Relaxed crystal structures

AuPbBi (F-43m), relaxed in r2SCAN:
{"group": "F-43m", "cell": {"a": 7.006}, "sites": [["Au", "4a", 0, 0, 0], ["Pb", "4c", 0.25, 0.25, 0.25], ["Bi", "4d", 0.75, 0.75, 0.75]]}

YPtPb (P-62m), relaxed in r2SCAN:
{"group": "P-62m", "cell": {"a": 7.671, "c": 4.003}, "sites": [["Y", "3f", 0.5977, 0, 0], ["Pb", "3g", 0.2635, 0, 0.5], ["Pt", "1a", 0, 0, 0], ["Pt", "2d", "1/3", "2/3", 0.5]]}

LuPtPb (F-43m), relaxed in r2SCAN:
{"group": "F-43m", "cell": {"a": 6.621}, "sites": [["Pt", "4a", 0, 0, 0], ["Pb", "4c", 0.25, 0.25, 0.25], ["Lu", "4d", 0.75, 0.75, 0.75]]}

AuHgPb (F-43m), relaxed in r2SCAN:
{"group": "F-43m", "cell": {"a": 6.788}, "sites": [["Au", "4a", 0, 0, 0], ["Pb", "4c", 0.25, 0.25, 0.25], ["Hg", "4d", 0.75, 0.75, 0.75]]}

SrHgPb (P63mc), relaxed in LDA:
{"group": "P6_3mc", "cell": {"a": 4.95, "c": 7.951}, "sites": [["Sr", "2a", 0, 0, 0], ["Pb", "2b", "1/3", "2/3", 0.2124], ["Hg", "2b", "1/3", "2/3", 0.808]]}

HgPbBi (P3m1), relaxed in LDA:
{"group": "P3m1", "cell": {"a": 3.418, "c": 8.025}, "sites": [["Hg", "1a", 0, 0, 0], ["Pb", "1b", "1/3", "2/3", 0.3153], ["Bi", "1c", "2/3", "1/3", 0.6794]]}

NaAuPb (F-43m), relaxed in r2SCAN:
{"group": "F-43m", "cell": {"a": 6.792}, "sites": [["Au", "4a", 0, 0, 0], ["Pb", "4c", 0.25, 0.25, 0.25], ["Na", "4d", 0.75, 0.75, 0.75]]}

TlPbBi (P-6m2), relaxed in r2SCAN:
{"group": "P-6m2", "cell": {"a": 5.695, "c": 3.343}, "sites": [["Pb", "1a", 0, 0, 0], ["Tl", "1d", "1/3", "2/3", 0.5], ["Bi", "1f", "2/3", "1/3", 0.5]]}

HgPbBi (P-6m2), relaxed in r2SCAN:
{"group": "P-6m2", "cell": {"a": 5.63, "c": 3.287}, "sites": [["Hg", "1a", 0, 0, 0], ["Pb", "1d", "1/3", "2/3", 0.5], ["Bi", "1f", "2/3", "1/3", 0.5]]}

TlPbSb (P-6m2), relaxed in LDA:
{"group": "P-6m2", "cell": {"a": 5.494, "c": 3.219}, "sites": [["Tl", "1a", 0, 0, 0], ["Pb", "1d", "1/3", "2/3", 0.5], ["Sb", "1f", "2/3", "1/3", 0.5]]}

KPbBi (P-6m2), relaxed in r2SCAN:
{"group": "P-6m2", "cell": {"a": 5.703, "c": 3.641}, "sites": [["K", "1a", 0, 0, 0], ["Pb", "1d", "1/3", "2/3", 0.5], ["Bi", "1f", "2/3", "1/3", 0.5]]}

NaPbBi (P-6m2), relaxed in LDA:
{"group": "P-6m2", "cell": {"a": 5.466, "c": 3.361}, "sites": [["Na", "1a", 0, 0, 0], ["Pb", "1d", "1/3", "2/3", 0.5], ["Bi", "1f", "2/3", "1/3", 0.5]]}

InPbBi (P-6m2), relaxed in r2SCAN:
{"group": "P-6m2", "cell": {"a": 5.687, "c": 3.307}, "sites": [["In", "1a", 0, 0, 0], ["Pb", "1d", "1/3", "2/3", 0.5], ["Bi", "1f", "2/3", "1/3", 0.5]]}
